Relaxed surfaces of Zr5AlSn3 (P63/mcm)

Miller indices refer to the conventional cell with roughly a = 8.7 Å, c = 5.9 Å. A slab's termination, or an adsorbate's site, needn't be the most stable one. Unless it was free, the lattice is the bulk crystal's, which may come from another functional.

A (10-10) slab (4 Al, 12 Sn and 20 Zr atoms), relaxed in r2SCAN:
36
Lattice="5.8952 0 0 0 8.7121 0 0 0 28.3679" pbc="T T F"
Sn 1.474 2.62 7.489
Sn 4.421 6.092 7.489
Zr 0 0 8.049
Zr 2.948 0 8.049
Zr 4.421 3.121 8.277
Zr 1.474 5.591 8.277
Al 0 4.356 10.276
Al 2.948 4.356 10.276
Sn 4.421 1.052 10.456
Zr 1.474 1.987 10.503
Zr 4.421 6.725 10.503
Sn 1.474 7.66 10.456
Zr 4.421 3.274 12.392
Zr 1.474 5.438 12.392
Zr 0 0 12.922
Zr 2.948 0 12.922
Sn 1.474 2.646 13.388
Sn 4.421 6.066 13.388
Sn 4.421 1.71 14.98
Sn 1.474 7.002 14.98
Zr 0 4.356 15.446
Zr 2.948 4.356 15.446
Zr 1.474 1.082 15.976
Zr 4.421 7.63 15.976
Zr 4.421 2.369 17.864
Sn 1.474 3.304 17.911
Sn 4.421 5.408 17.911
Zr 1.474 6.343 17.864
Al 0 0 18.092
Al 2.948 0 18.092
Zr 1.474 1.235 20.091
Zr 4.421 7.477 20.091
Zr 0 4.356 20.319
Zr 2.948 4.356 20.319
Sn 4.421 1.736 20.879
Sn 1.474 6.976 20.879

A (0001) slab (8 Al, 24 Sn and 40 Zr atoms), relaxed in r2SCAN:
72
Lattice="8.7121 0 0 0 15.0898 0 0 0 26.7903" pbc="T T F"
Al 3.886 7.552 7.549
Zr 4.366 2.524 7.73
Zr 0.034 10.061 7.719
Sn 1.633 2.885 8.799
Sn 1.705 12.232 8.775
Sn 5.327 15.048 8.814
Sn 6.113 4.594 8.886
Sn 1.014 7.506 8.864
Sn 6.072 10.548 8.864
Zr 6.58 7.604 9.035
Zr 7.524 1.946 9.139
Zr 7.595 13.124 9.134
Zr 2.311 0.019 9.155
Zr 3.237 5.389 9.168
Zr 3.215 9.686 9.18
Zr 0.019 5.013 10.282
Zr 4.342 12.588 10.307
Al 0.004 0.008 10.54
Zr 4.352 2.5 10.464
Al 4.304 7.546 10.48
Zr 0.03 10.075 10.451
Zr 6.325 0.017 11.926
Zr 1.192 2.063 11.912
Sn 7.059 2.928 11.938
Zr 5.542 5.513 11.896
Zr 1.98 7.531 11.926
Sn 7.72 7.519 11.862
Zr 5.563 9.583 11.878
Sn 7.014 12.205 11.938
Zr 1.2 13.019 11.88
Sn 2.665 4.637 11.969
Sn 2.716 10.459 11.991
Sn 3.352 15.064 11.952
Zr 8.696 10.046 13.345
Zr 4.37 2.497 13.38
Zr 8.698 5.048 13.411
Al 4.352 7.563 13.4
Zr 4.372 12.589 13.445
Al 0.004 15.071 13.39
Sn 1.691 2.908 14.821
Sn 1.004 7.571 14.838
Sn 1.64 12.176 14.8
Zr 2.376 0.014 14.864
Sn 5.348 0.026 14.929
Zr 7.526 2.032 14.894
Sn 6.009 4.617 14.852
Zr 3.164 5.482 14.878
Zr 6.743 7.528 14.865
Zr 3.156 9.616 14.911
Sn 6.054 10.429 14.852
Zr 7.506 13.052 14.912
Al 0.052 -0.001 16.311
Zr 0.004 5.045 16.326
Al 4.352 7.537 16.25
Zr 4.326 12.56 16.339
Zr 4.337 2.532 16.508
Zr 0.014 10.047 16.483
Zr 1.119 2.156 17.622
Zr 2.045 7.525 17.636
Zr 1.141 12.949 17.61
Zr 5.544 5.599 17.651
Zr 5.473 9.511 17.656
Zr 6.489 15.031 17.755
Sn 3.342 0.039 17.926
Sn 6.955 2.951 17.905
Sn 6.997 12.087 17.927
Sn 2.723 4.66 17.992
Sn 7.742 7.587 17.977
Sn 2.651 10.402 18.015
Zr 8.702 5.021 19.06
Zr 4.322 12.573 19.072
Al 0.471 15.082 19.242

A (11-22) slab (10 Al, 30 Sn and 50 Zr atoms), relaxed in r2SCAN:
90
Lattice="10.5192 0 0 0 15.0898 0 0 0 26.0918" pbc="T T F"
Al 3.733 0 7.725
Sn 6.646 0 7.699
Sn 6.297 4.761 7.745
Sn 6.297 10.329 7.745
Al 8.564 7.545 7.758
Zr 1.687 1.897 7.901
Zr 1.687 13.193 7.901
Zr 8.333 2.498 8.202
Sn 0.269 4.539 8.211
Zr 3.283 4.948 8.202
Zr 3.283 10.141 8.202
Sn 0.269 10.551 8.211
Zr 8.333 12.592 8.202
Zr 0.728 7.545 8.419
Zr 5.84 7.545 8.484
Sn 10.129 0 8.676
Zr 5.065 2.276 8.868
Zr 5.065 12.814 8.868
Zr 8.453 5.514 9.821
Sn 3.275 7.545 9.771
Zr 8.453 9.576 9.821
Sn 2.723 2.96 10.441
Sn 2.723 12.13 10.441
Zr 2.244 0 10.534
Al 5.02 0 10.501
Zr 10.208 2.495 10.545
Zr 10.208 12.595 10.545
Zr 7.775 0 10.575
Zr 4.943 5.062 10.631
Zr 4.943 10.028 10.631
Al 10.056 7.545 10.804
Sn 7.207 2.949 10.938
Sn 7.207 12.141 10.938
Zr 1.463 5.563 11.071
Zr 1.463 9.526 11.071
Sn 6.8 7.545 11.297
Sn 10.285 0 12.382
Zr 4.796 2.012 12.469
Zr 4.796 13.078 12.469
Sn 9.655 4.655 12.716
Zr 4.129 7.545 12.694
Sn 9.655 10.435 12.716
Al 6.608 0 13.046
Zr 1.348 2.538 13.046
Zr 6.608 5.044 13.046
Al 1.348 7.545 13.046
Zr 6.608 10.046 13.046
Zr 1.348 12.551 13.046
Sn 3.56 4.655 13.376
Zr 9.086 7.545 13.398
Sn 3.56 10.435 13.376
Zr 8.419 2.012 13.622
Zr 8.419 13.078 13.622
Sn 2.93 0 13.71
Sn 6.415 7.545 14.794
Zr 1.232 5.563 15.02
Zr 1.232 9.526 15.02
Sn 6.008 2.949 15.154
Sn 6.008 12.141 15.154
Al 3.159 7.545 15.288
Zr 5.44 0 15.516
Zr 3.007 2.495 15.547
Zr 8.272 5.062 15.461
Zr 8.272 10.028 15.461
Zr 3.007 12.595 15.547
Zr 0.451 0 15.557
Al 8.195 0 15.591
Sn 10.492 2.96 15.651
Sn 10.492 12.13 15.651
Zr 4.762 5.514 16.271
Sn 9.94 7.545 16.321
Zr 4.762 9.576 16.271
Zr 8.15 2.276 17.224
Zr 8.15 12.814 17.224
Sn 3.086 0 17.416
Zr 7.375 7.545 17.608
Zr 1.968 7.545 17.673
Zr 4.882 2.498 17.89
Sn 2.427 4.539 17.881
Zr 9.932 4.948 17.89
Zr 9.932 10.141 17.89
Sn 2.427 10.551 17.881
Zr 4.882 12.592 17.89
Zr 1.008 1.897 18.191
Zr 1.008 13.193 18.191
Sn 6.918 4.761 18.346
Al 4.651 7.545 18.333
Sn 6.918 10.329 18.346
Sn 6.569 0 18.393
Al 9.482 0 18.367

A (11-20) slab (6 Al, 18 Sn and 30 Zr atoms), relaxed in r2SCAN:
54
Lattice="5.8952 0 0 0 15.0898 0 0 0 28.4021" pbc="T T F"
Zr 4.421 0 7.623
Sn 4.421 2.908 8.096
Sn 4.421 12.182 8.096
Zr 1.474 2.225 8.752
Zr 1.474 12.864 8.752
Sn 4.421 7.545 8.901
Al 0.106 0 9.748
Al 2.841 0 9.748
Zr 3 4.937 9.881
Zr 5.842 4.937 9.881
Zr 3 10.152 9.881
Zr 5.842 10.152 9.881
Sn 1.474 7.545 10.599
Zr 4.421 1.969 11.042
Zr 4.421 13.121 11.042
Sn 1.474 2.917 11.57
Sn 1.474 12.173 11.57
Zr 4.421 7.545 11.872
Zr 1.474 0 12.162
Sn 4.421 4.639 12.562
Sn 4.421 10.451 12.562
Zr 1.474 5.59 12.947
Zr 1.474 9.5 12.947
Sn 4.421 0 13.247
Zr 0 2.515 14.201
Zr 2.948 2.515 14.201
Al 0 7.545 14.201
Al 2.948 7.545 14.201
Zr 0 12.574 14.201
Zr 2.948 12.574 14.201
Sn 1.474 0 15.155
Zr 4.421 5.59 15.455
Zr 4.421 9.5 15.455
Sn 1.474 4.639 15.84
Sn 1.474 10.451 15.84
Zr 4.421 0 16.24
Zr 1.474 7.545 16.53
Sn 4.421 2.917 16.833
Sn 4.421 12.173 16.833
Zr 1.474 1.969 17.36
Zr 1.474 13.121 17.36
Sn 4.421 7.545 17.804
Zr 0.053 4.937 18.521
Zr 2.895 4.937 18.521
Zr 0.053 10.152 18.521
Zr 2.895 10.152 18.521
Al 3.054 0 18.654
Al 5.789 0 18.654
Sn 1.474 7.545 19.501
Zr 4.421 2.225 19.651
Zr 4.421 12.864 19.651
Sn 1.474 2.908 20.306
Sn 1.474 12.182 20.306
Zr 1.474 0 20.779

A (10-10) slab (4 Al, 12 Sn and 20 Zr atoms), relaxed in RPBE:
36
Lattice="5.952 0 0 0 8.7923 0 0 0 28.4896" pbc="T T F"
Sn 1.488 2.645 7.475
Sn 4.464 6.148 7.475
Zr 0 0 8.061
Zr 2.976 0 8.061
Zr 4.464 3.137 8.277
Zr 1.488 5.656 8.277
Al 0 4.396 10.293
Al 2.976 4.396 10.293
Sn 4.464 1.063 10.487
Zr 1.488 1.999 10.53
Zr 4.464 6.793 10.53
Sn 1.488 7.73 10.487
Zr 4.464 3.307 12.438
Zr 1.488 5.486 12.438
Zr 0 0 12.973
Zr 2.976 0 12.973
Sn 1.488 2.668 13.441
Sn 4.464 6.124 13.441
Sn 4.464 1.728 15.048
Sn 1.488 7.065 15.048
Zr 0 4.396 15.517
Zr 2.976 4.396 15.517
Zr 1.488 1.089 16.051
Zr 4.464 7.703 16.051
Zr 4.464 2.397 17.96
Sn 1.488 3.333 18.002
Sn 4.464 5.459 18.002
Zr 1.488 6.395 17.96
Al 0 0 18.196
Al 2.976 0 18.196
Zr 1.488 1.26 20.213
Zr 4.464 7.533 20.213
Zr 0 4.396 20.428
Zr 2.976 4.396 20.428
Sn 4.464 1.752 21.015
Sn 1.488 7.041 21.015

A (10-10) slab with CO added as an adsorbate (8 Al, 1 C, 1 O, 24 Sn and 40 Zr atoms), relaxed in RPBE with the first 36 atoms held:
74
Lattice="5.952 8.7923 0 -5.952 8.7923 0 0 0 28.4896" pbc="T T F"
Sn 1.488 2.645 6.225
Sn -1.488 6.148 6.225
Sn 1.488 11.437 6.225
Sn -1.488 14.94 6.225
Zr 0 0 6.811
Zr -2.976 8.792 6.811
Zr 0 8.792 6.811
Zr 2.976 8.792 6.811
Zr -1.488 3.137 7.027
Zr 1.488 5.656 7.027
Zr -1.488 11.929 7.027
Zr 1.488 14.448 7.027
Al -2.976 4.396 9.043
Al 0 4.396 9.043
Al 2.976 4.396 9.043
Al 0 13.188 9.043
Sn -4.464 7.73 9.237
Sn 1.488 7.73 9.237
Sn -1.488 9.855 9.237
Sn 4.464 9.855 9.237
Zr -1.488 6.793 9.28
Zr 4.464 6.793 9.28
Zr -4.464 10.791 9.28
Zr 1.488 10.791 9.28
Zr -1.488 3.307 11.188
Zr 1.488 5.486 11.188
Zr -1.488 12.099 11.188
Zr 1.488 14.278 11.188
Zr 0 0 11.723
Zr -2.976 8.792 11.723
Zr 0 8.792 11.723
Zr 2.976 8.792 11.723
Sn 1.488 2.668 12.191
Sn -1.488 6.124 12.191
Sn 1.488 11.461 12.191
Sn -1.488 14.916 12.191
Sn -4.464 7.06 13.8
Sn 1.488 7.071 13.786
Sn -1.484 10.512 13.8
Sn 4.46 10.511 13.8
Zr -2.972 4.399 14.26
Zr 0.006 4.389 14.27
Zr 2.97 4.389 14.27
Zr -0.004 13.191 14.26
Zr -1.49 7.693 14.825
Zr 4.466 7.693 14.825
Zr -4.464 9.876 14.779
Zr 1.488 9.884 14.829
Zr -1.505 2.385 16.702
Zr 1.488 6.349 16.65
Zr -1.471 11.177 16.702
Sn 1.488 12.171 16.72
Zr 1.488 15.211 16.716
Sn 1.488 3.297 16.775
Sn -1.487 5.429 16.765
Sn -1.489 14.221 16.765
Al -5.931 8.82 16.977
Al -2.998 8.82 16.977
Al 0.013 8.764 16.976
Al 2.963 8.764 16.976
Zr 1.488 10.161 18.911
Zr -1.517 7.499 18.968
Zr 4.493 7.5 18.968
Zr -4.464 10.1 19.181
Zr 0.02 13.19 19.181
Zr 2.956 13.19 19.182
Zr 0.047 4.399 19.258
Zr 2.929 4.399 19.258
Sn 1.488 7.181 19.648
Sn -1.422 10.512 19.725
Sn 4.398 10.512 19.726
Sn -4.464 7.029 19.792
C 1.488 2.912 20.488
O 1.488 4.061 21.084
